Relaxed surfaces of Ag2CdSiTe3Se (Cm)

Miller indices refer to the conventional cell with roughly a = 8.8 Å, b = 8.9 Å, c = 7.6 Å, beta = 124.6°. A slab's termination, or an adsorbate's site, needn't be the most stable one. Unless it was free, the lattice is the bulk crystal's, which may come from another functional.

A (010) slab (6 Ag, 3 Cd, 3 Se, 3 Si and 9 Te atoms), relaxed in r2SCAN+rVV10:
24
Lattice="7.4431 0 0 -2.6582 7.0647 0 0 0 27.121" pbc="T T F"
Te 2.894 1.034 6.965
Ag 0.505 0.514 7.828
Te 1.383 4.542 8.728
Si 3.742 0.014 9.02
Se 5.943 0.78 9.262
Cd -0.886 3.339 9.744
Te 2.553 0.722 11.151
Ag 1.902 3.45 11.193
Ag 4.745 6.934 11.23
Te 4.7 4.223 11.595
Te 6.361 0.974 13.561
Si 6.102 3.494 13.561
Se 0.873 4.179 13.561
Cd 1.097 6.896 13.561
Te 4.7 4.223 15.526
Ag 1.902 3.45 15.928
Ag 4.745 6.934 15.891
Te 2.553 0.722 15.97
Cd -0.886 3.339 17.377
Se 5.943 0.78 17.859
Si 3.742 0.014 18.101
Te 1.383 4.542 18.393
Ag 0.505 0.514 19.293
Te 2.894 1.034 20.156

A (11-2) slab (8 Ag, 4 Cd, 4 Se, 4 Si and 12 Te atoms), relaxed in r2SCAN+rVV10 with the first 12 atoms held:
32
Lattice="6.0814 0 0 2.9623 11.0624 0 0 0 27.5091" pbc="T T F"
Cd 7.478 8.087 11.339
Te 3.114 5.901 11.689
Ag 1.4 3.907 12.391
Te 2.762 1.536 12.507
Si 4.332 10.569 12.992
Te 5.83 8.652 13.534
Ag 4.592 6.268 13.975
Se 6.061 4.208 14.539
Cd 4.42 2.075 14.726
Te 3.018 10.951 15.076
Ag 7.385 8.957 15.778
Te 2.667 6.585 15.894
Te 3.208 0.68 7.539
Se 3.46 5.081 7.635
Ag 7.71 6.653 8.153
Cd 2.023 2.942 8.491
Te 5.618 7.83 9.15
Ag 4.616 10.714 9.393
Si 4.532 5.557 9.596
Ag 4.105 1.199 10.082
Te 5.864 3.474 10.16
Se 2.892 10.372 11.205
Si 1.261 4.56 16.429
Te 2.629 2.484 16.888
Ag 1.016 0.326 17.697
Se 5.89 9.411 17.905
Cd 4.407 6.99 18.117
Ag 4.78 2.742 18.463
Te 6.271 4.981 18.655
Si 7.718 9.564 19.193
Te 5.605 0.652 19.959
Te 2.712 7.7 20.273

A (221) slab (10 Ag, 5 Cd, 5 Se, 5 Si and 15 Te atoms), relaxed in r2SCAN+rVV10 with the first 8 atoms held:
40
Lattice="6.0814 0 0 0.3207 17.2227 0 0 0 23.3876" pbc="T T F"
Te 3.209 1.279 11.641
Si 4.523 3.398 11.644
Se 3.228 5.271 11.635
Te 3.083 14.242 11.552
Ag 5.009 16.187 11.588
Ag 4.648 7.438 11.729
Cd 4.741 11.962 11.679
Te 3.093 9.7 11.836
Te 2.904 1.281 6.587
Se 3.369 9.745 6.831
Te 2.886 5.941 7.164
Te 2.951 14.196 7.298
Ag 3.854 3.472 7.812
Ag 4.28 11.919 7.914
Cd 4.521 16.52 7.915
Si 3.992 7.98 8.007
Ag 2.01 1.219 9.142
Ag 2.261 9.821 9.191
Te 6.039 7.977 9.391
Te 0.42 11.991 9.439
Si 1.653 14.216 9.418
Se 0.546 16.222 9.531
Te 5.933 3.137 9.559
Cd 1.443 5.408 9.559
Te 5.983 3.656 13.709
Cd 1.345 1.28 13.777
Te 0.339 7.641 13.833
Si 1.495 9.889 13.848
Se 0.35 11.888 13.785
Te 6.274 16.041 14.048
Ag 2.252 5.436 14.118
Ag 2.136 13.872 14.16
Ag 4.337 12.07 15.281
Ag 3.929 3.341 15.466
Cd 4.156 7.455 15.525
Si 4.277 16.299 15.462
Se 2.942 0.955 16.006
Te 2.794 9.934 15.978
Te 3.422 14.306 16.56
Te 2.867 5.417 16.775

A (221) slab (16 Ag, 8 Cd, 8 Se, 8 Si and 24 Te atoms), relaxed in r2SCAN+rVV10 with the first 23 atoms held:
64
Lattice="6.0814 0 0 0.3207 17.2227 0 0 0 29.9149" pbc="T T F"
Ag 4.648 7.438 11.729
Te 3.093 9.7 11.836
Te 5.916 3.507 13.727
Ag 1.76 5.452 13.764
Te 0.281 7.767 13.817
Si 1.595 9.886 13.82
Se 0.3 11.759 13.811
Cd 1.492 1.227 13.855
Ag 1.72 13.926 13.905
Te 6.246 16.188 14.012
Te 2.987 9.995 15.903
Ag 4.913 11.94 15.939
Se 3.133 1.024 15.986
Cd 4.645 7.715 16.031
Te 3.435 14.255 15.993
Si 4.748 16.374 15.996
Ag 4.553 3.191 16.08
Te 2.998 5.453 16.188
Ag 1.664 1.205 18.115
Te 6.141 16.483 18.079
Te 0.186 3.52 18.169
Si 1.499 5.639 18.171
Se 0.205 7.512 18.162
Te 3.003 1.283 6.506
Se 3.412 9.761 6.831
Te 2.903 5.957 7.103
Te 2.981 14.204 7.24
Ag 3.85 3.489 7.778
Ag 4.328 11.947 7.896
Cd 4.571 16.508 7.868
Si 4.021 7.974 7.983
Ag 1.936 1.196 8.986
Ag 2.27 9.808 9.172
Te 6.054 7.967 9.39
Te 0.479 12.006 9.404
Si 1.732 14.228 9.393
Te 5.932 3.16 9.525
Cd 1.477 5.409 9.503
Se 0.572 16.214 9.508
Te 3.087 1.326 11.525
Te 3.139 14.258 11.521
Ag 5.002 16.306 11.543
Si 4.529 3.382 11.61
Se 3.224 5.286 11.595
Cd 4.805 11.97 11.622
Cd 1.72 14.161 18.242
Ag 1.694 9.662 18.353
Te 6.131 11.898 18.412
Te 2.962 5.877 20.238
Cd 4.426 3.514 20.332
Se 3.438 14.104 20.337
Te 3.427 9.87 20.432
Si 4.602 12.111 20.441
Te 2.947 1.044 20.558
Ag 5.329 7.649 20.648
Ag 5.21 16.091 20.699
Ag 1.351 14.266 21.838
Si 0.953 1.294 21.987
Ag 0.915 5.556 21.999
Cd 1.138 9.694 22.099
Se 6.019 3.168 22.547
Te 5.865 12.168 22.595
Te 0.431 16.522 23.087
Te 5.931 7.626 23.309
